Relaxed crystal structures

ZnBeGe2N4 (Pmn21), relaxed in r2SCAN:
{"group": "Pmn2_1", "cell": {"a": 6.115, "b": 5.319, "c": 5.01}, "sites": [["Ge", "4b", 0.2509, 0.3334, 0], ["Zn", "2a", 0, 0.8415, -0.0011], ["Be", "2a", 0, 0.1773, 0.4982], ["N", "4b", 0.2281, 0.3381, 0.3717], ["N", "2a", 0, 0.8529, 0.4038], ["N", "2a", 0, 0.1922, 0.8523]]}
